Relaxed structures from a DFT study of a stack of SiO2 on Si(001) under 1.5% biaxial compression

They can include metastable forms and reference structures, such as a clean host or a free molecule. Learned potentials proposed many of the starting structures, and made any amorphous part.

A periodic cell (H6O69Si133), relaxed in r2SCAN:
208
Lattice="10.7253 0 0 0 10.7253 0 0.5164 0.1638 30.357" pbc="T T T"
O 2.776 8.063 0.135
O 8.19 2.665 0.226
Si 4.36 4.029 0.613
Si 1.628 6.98 0.597
Si 3.89 9.18 0.611
Si 1.273 1.297 0.717
Si 7.145 1.518 0.779
Si 9.304 3.728 0.81
Si 7.332 7.254 0.775
Si 9.001 8.955 0.772
Si 2.778 5.306 1.841
Si 2.804 0.048 1.967
Si 8.211 5.436 1.984
Si 0.102 8.081 1.988
Si 5.491 8.086 1.963
Si 5.601 2.723 2.074
Si 8.183 10.676 2.135
Si 10.76 2.584 2.195
Si 1.473 4.024 3.35
Si 4.152 6.647 3.278
Si 4.17 1.366 3.361
Si 6.894 4.098 3.427
Si 9.576 6.69 3.411
Si 1.452 9.432 3.364
Si 6.735 9.415 3.45
Si 9.488 1.249 3.562
Si 2.817 2.697 4.738
Si 2.816 8.027 4.67
Si 8.159 8.041 4.739
Si 5.449 0.04 4.817
Si 8.171 2.698 4.815
Si 0.169 5.351 4.783
Si 5.479 5.385 4.758
Si 0.158 10.681 4.86
Si 4.153 4.032 6.134
Si 1.505 6.718 6.124
Si 6.829 6.717 6.143
Si 4.112 9.367 6.123
Si 1.489 1.355 6.156
Si 6.814 1.371 6.178
Si 9.543 4.014 6.164
Si 9.493 9.351 6.169
Si 0.143 2.673 7.544
Si 5.481 2.708 7.536
Si 2.827 5.378 7.519
Si 8.177 5.359 7.507
Si 0.134 8.022 7.514
Si 5.479 8.06 7.512
Si 2.8 10.716 7.52
Si 8.169 10.734 7.527
Si 4.139 1.35 8.879
Si 9.51 1.339 8.923
Si 1.491 4.022 8.894
Si 6.845 4.031 8.909
Si 4.161 6.715 8.915
Si 9.528 6.681 8.887
Si 1.452 9.38 8.897
Si 6.811 9.406 8.897
Si 8.165 8.03 10.223
Si 2.83 2.688 10.276
Si 8.169 2.687 10.303
Si 10.867 5.339 10.264
Si 5.514 5.372 10.284
Si 2.801 8.058 10.284
Si 10.852 10.713 10.288
Si 5.469 10.766 10.263
Si 1.492 1.338 11.641
Si 1.483 6.665 11.643
Si 4.133 9.441 11.644
Si 9.474 9.353 11.616
Si 6.775 1.376 11.675
Si 4.182 4.024 11.663
Si 9.539 4.023 11.67
Si 6.863 6.712 11.653
Si 10.895 2.668 13.014
Si 2.869 5.367 13.04
Si 10.788 7.961 12.96
Si 5.505 8.098 12.956
Si 8.088 10.674 12.958
Si 5.479 2.73 13.128
Si 8.202 5.369 13.051
Si 2.812 10.763 13.075
Si 9.448 1.291 14.237
Si 1.409 9.294 14.261
Si 1.548 3.99 14.396
Si 4.231 6.786 14.365
Si 6.785 9.376 14.427
Si 4.138 1.38 14.531
Si 6.867 4.101 14.491
Si 9.514 6.691 14.48
Si 10.732 10.584 15.556
Si 8.237 2.637 15.708
Si 2.778 8.066 15.67
Si 10.934 5.322 15.755
Si 5.706 5.68 15.825
Si 8.147 8.065 15.826
Si 3.014 2.914 15.934
Si 5.487 10.732 15.854
O 1.081 0.874 16.268
Si 9.949 3.606 16.959
Si 4.181 4.551 17.046
Si 7.138 1.134 17.12
Si 1.774 6.483 17.053
Si 3.913 9.499 17.089
Si 9.287 9.607 17.102
Si 0.812 1.979 17.425
O 2.329 2.571 17.449
Si 6.815 7.029 17.468
O 2.987 5.535 17.598
O 8.223 10.741 17.634
H 2.995 10.436 17.792
H 9.555 3.98 18.325
O 6.628 1.933 18.448
O 4.942 3.964 18.356
O 1.113 7.138 18.384
O 9.851 8.874 18.456
Si 5.265 8.409 18.605
O 10.993 1.188 18.728
Si 6.212 3.342 19.117
O 7.474 4.364 19.147
O 9.464 6.31 19.153
Si 10.5 7.562 19.162
Si 7.886 5.931 19.347
O 5.872 9.684 19.473
O 4.649 7.386 19.746
Si 10.714 1.225 20.316
O 5.746 3.086 20.625
O 9.134 1.164 20.714
O 10.928 7.972 20.664
O 0.605 2.601 20.855
O 7.624 6.258 20.932
O 0.689 10.621 20.93
O 4.508 0.79 20.983
Si 5.514 10.255 20.953
O 3.169 2.997 21.271
Si 4.452 7.525 21.355
Si 4.61 2.33 21.479
Si 10.778 9.286 21.591
O 6.875 10.757 21.639
O 1.434 4.912 21.741
O 2.933 7.141 21.733
Si 1.678 3.3 21.825
O 4.802 9.052 21.773
O 9.185 9.517 21.811
Si 8.444 0.229 21.855
O 5.411 6.534 22.186
Si 6.923 6.014 22.379
Si 2.239 5.993 22.629
O 6.931 4.457 22.844
O 5.115 2.477 23.015
O 0.787 9.074 23.001
O 8.658 0.88 23.313
O 1.417 2.689 23.296
O 3.384 5.151 23.403
O 7.608 6.87 23.574
Si 6.135 3.441 23.833
O 1.312 6.64 23.775
H 1.877 3.052 24.06
Si 0.652 8.04 24.227
O 9.842 7.751 24.549
O 7.136 2.51 24.684
Si 7.988 1.141 24.753
O 5.306 4.323 24.909
Si 3.856 5.021 24.933
Si 8.438 7.106 24.942
O 7.044 10.608 25.18
O 1.356 8.667 25.513
O 2.732 4.058 25.603
O 3.939 6.461 25.643
O 8.627 5.694 25.729
O 9.191 1.335 25.812
O 7.747 8.162 25.956
O 5.258 8.743 26.042
Si 6.737 9.396 26.213
H 2.829 10.555 26.311
O 0.732 2.607 26.468
Si 4.397 7.554 26.745
Si 2.083 9.377 26.763
Si 9.963 2.172 26.946
Si 2.013 3.471 26.922
Si 8.826 5.127 27.233
O 9.155 3.541 27.253
O 3.096 8.262 27.389
O 3.058 2.505 27.681
O 5.178 4.1 27.718
O 6.871 9.992 27.72
O 1.639 4.707 27.887
O 10.044 5.953 27.94
O 5.254 6.769 27.877
O 0.985 9.827 27.856
O 5.356 1.406 28.017
O 7.474 5.354 28.075
O 10.105 1.197 28.233
Si 4.516 2.745 28.327
Si 5.906 5.388 28.408
Si 6.095 0.189 28.799
Si 0.57 5.449 28.844
Si 10.801 10.625 28.918
O 1.338 6.644 29.608
O 9.719 9.598 29.552
O 5.017 10.006 29.598
H 7.573 7.187 29.697
O 7.126 0.861 29.833
O 4.403 3.008 29.922
O 10.726 4.377 29.902
O 5.691 5.273 30.019
H 2.298 2.448 30.12
O 0.949 0.362 30.194

A periodic cell (H6O69Si133), relaxed in HSE06:
208
Lattice="10.7253 0 0 0 10.7253 0 0.5164 0.1638 30.357" pbc="T T T"
O 2.785 8.056 0.166
O 8.189 2.666 0.259
Si 4.365 4.038 0.625
Si 1.637 6.974 0.623
Si 3.896 9.172 0.639
Si 1.276 1.284 0.732
Si 7.147 1.517 0.799
Si 9.304 3.725 0.839
Si 7.343 7.253 0.81
Si 9.011 8.958 0.793
Si 2.79 5.309 1.866
Si 2.799 0.034 1.989
Si 8.214 5.431 2.014
Si 0.106 8.074 2.008
Si 5.497 8.081 1.989
Si 5.598 2.721 2.085
Si 0.041 2.574 2.21
Si 8.185 10.675 2.153
Si 4.159 6.645 3.301
Si 4.167 1.361 3.372
Si 1.478 4.019 3.361
Si 6.891 4.092 3.443
Si 9.581 6.687 3.43
Si 1.451 9.423 3.385
Si 6.739 9.414 3.466
Si 9.492 1.245 3.577
Si 2.819 2.692 4.749
Si 2.818 8.022 4.686
Si 5.449 0.04 4.826
Si 8.171 2.694 4.823
Si 0.174 5.346 4.794
Si 5.482 5.381 4.774
Si 8.162 8.039 4.75
Si 0.159 10.676 4.873
Si 4.153 4.029 6.143
Si 1.507 6.713 6.134
Si 4.113 9.366 6.13
Si 1.49 1.352 6.163
Si 6.814 1.369 6.184
Si 9.545 4.011 6.168
Si 6.831 6.715 6.152
Si 9.492 9.348 6.178
Si 0.142 2.67 7.546
Si 5.482 2.705 7.539
Si 2.827 5.374 7.524
Si 8.18 5.355 7.509
Si 0.135 8.018 7.516
Si 5.48 8.058 7.516
Si 2.801 10.713 7.523
Si 8.168 10.732 7.529
Si 4.139 1.348 8.878
Si 9.509 1.337 8.922
Si 1.489 4.019 8.894
Si 6.845 4.029 8.906
Si 4.16 6.714 8.915
Si 9.528 6.678 8.886
Si 1.451 9.376 8.895
Si 6.81 9.404 8.897
Si 8.165 8.027 10.216
Si 2.829 2.685 10.269
Si 8.166 2.684 10.299
Si 10.866 5.339 10.259
Si 5.514 5.37 10.277
Si 2.798 8.056 10.279
Si 10.851 10.71 10.281
Si 5.469 10.765 10.259
Si 1.492 1.334 11.628
Si 1.481 6.664 11.639
Si 6.861 6.711 11.642
Si 4.13 9.441 11.634
Si 9.474 9.351 11.605
Si 6.772 1.374 11.67
Si 4.181 4.022 11.651
Si 9.535 4.023 11.658
Si 5.501 8.097 12.939
Si 8.086 10.669 12.945
Si 10.893 2.666 12.991
Si 2.87 5.364 13.026
Si 8.197 5.368 13.035
Si 10.786 7.963 12.951
Si 5.473 2.729 13.116
Si 2.809 10.761 13.062
Si 9.45 1.291 14.214
Si 4.23 6.785 14.348
Si 1.408 9.297 14.25
Si 1.543 3.986 14.371
Si 6.778 9.372 14.409
Si 4.131 1.377 14.516
Si 6.861 4.104 14.472
Si 9.505 6.692 14.461
Si 10.723 10.585 15.538
Si 8.233 2.636 15.674
Si 10.932 5.321 15.719
Si 2.778 8.064 15.652
Si 5.701 5.681 15.808
Si 8.127 8.054 15.808
Si 5.484 10.729 15.832
Si 2.998 2.91 15.912
O 1.059 0.859 16.285
Si 9.94 3.612 16.919
Si 4.17 4.546 17.017
Si 1.767 6.477 17.024
Si 7.136 1.137 17.089
Si 3.917 9.495 17.071
Si 9.269 9.6 17.067
Si 0.798 1.988 17.415
O 2.314 2.574 17.422
Si 6.805 7.022 17.46
O 2.979 5.53 17.566
O 8.216 10.742 17.596
H 2.998 10.434 17.765
O 4.942 3.963 18.32
H 9.529 4.008 18.273
O 1.094 7.126 18.349
O 6.629 1.945 18.409
O 9.844 8.865 18.411
Si 5.26 8.408 18.597
O 10.978 1.238 18.738
Si 6.205 3.344 19.089
O 7.464 4.366 19.134
O 9.453 6.318 19.146
Si 10.491 7.564 19.131
Si 7.881 5.928 19.342
O 5.861 9.684 19.461
O 4.652 7.391 19.744
Si 10.707 1.248 20.325
O 5.726 3.084 20.591
O 10.932 7.995 20.622
O 9.131 1.181 20.731
O 0.596 2.614 20.883
O 7.625 6.245 20.928
Si 5.509 10.257 20.939
O 0.682 10.636 20.916
O 4.505 0.791 20.966
O 3.161 2.992 21.275
Si 4.459 7.533 21.351
Si 4.604 2.329 21.46
Si 10.773 9.295 21.562
O 6.873 10.754 21.619
O 2.947 7.133 21.73
Si 8.438 0.225 21.85
Si 1.679 3.303 21.843
O 1.439 4.914 21.768
O 4.792 9.063 21.762
O 9.181 9.518 21.778
O 5.433 6.567 22.191
Si 6.934 6.02 22.381
Si 2.25 6.001 22.64
O 6.912 4.466 22.844
O 5.122 2.472 22.988
O 0.771 9.075 22.973
O 8.646 0.843 23.32
O 1.429 2.688 23.312
O 3.392 5.162 23.416
O 7.641 6.856 23.575
Si 6.127 3.433 23.82
O 1.332 6.666 23.778
H 1.871 3.062 24.077
Si 0.659 8.062 24.217
O 9.859 7.758 24.564
O 7.138 2.505 24.657
Si 7.986 1.14 24.754
O 5.289 4.284 24.911
Si 3.858 5.015 24.943
Si 8.454 7.115 24.948
O 7.038 10.624 25.211
O 1.369 8.72 25.483
O 2.717 4.077 25.616
O 3.972 6.451 25.648
O 9.192 1.358 25.801
O 8.644 5.715 25.752
O 7.751 8.179 25.944
O 5.265 8.74 26.066
Si 6.738 9.401 26.231
H 2.846 10.565 26.351
O 0.737 2.607 26.485
Si 4.402 7.546 26.754
Si 2.086 9.382 26.763
Si 9.964 2.174 26.947
Si 2.013 3.477 26.936
Si 8.836 5.133 27.25
O 9.163 3.547 27.26
O 3.086 8.245 27.371
O 3.072 2.519 27.682
O 5.204 4.092 27.736
O 6.863 9.991 27.74
O 1.633 4.696 27.913
O 5.248 6.761 27.892
O 0.98 9.811 27.857
O 10.051 5.948 27.97
O 5.348 1.402 28.057
O 7.481 5.364 28.085
O 10.1 1.179 28.218
Si 4.521 2.751 28.345
Si 5.915 5.387 28.422
Si 6.096 0.186 28.826
Si 0.573 5.441 28.873
Si 10.804 10.619 28.917
O 1.352 6.625 29.639
O 9.732 9.597 29.575
O 5.031 10.003 29.636
H 7.587 7.175 29.735
O 7.129 0.862 29.854
O 4.389 3.033 29.933
O 10.724 4.38 29.935
O 5.702 5.274 30.031
O 0.957 0.375 30.179
H 2.333 2.437 30.158
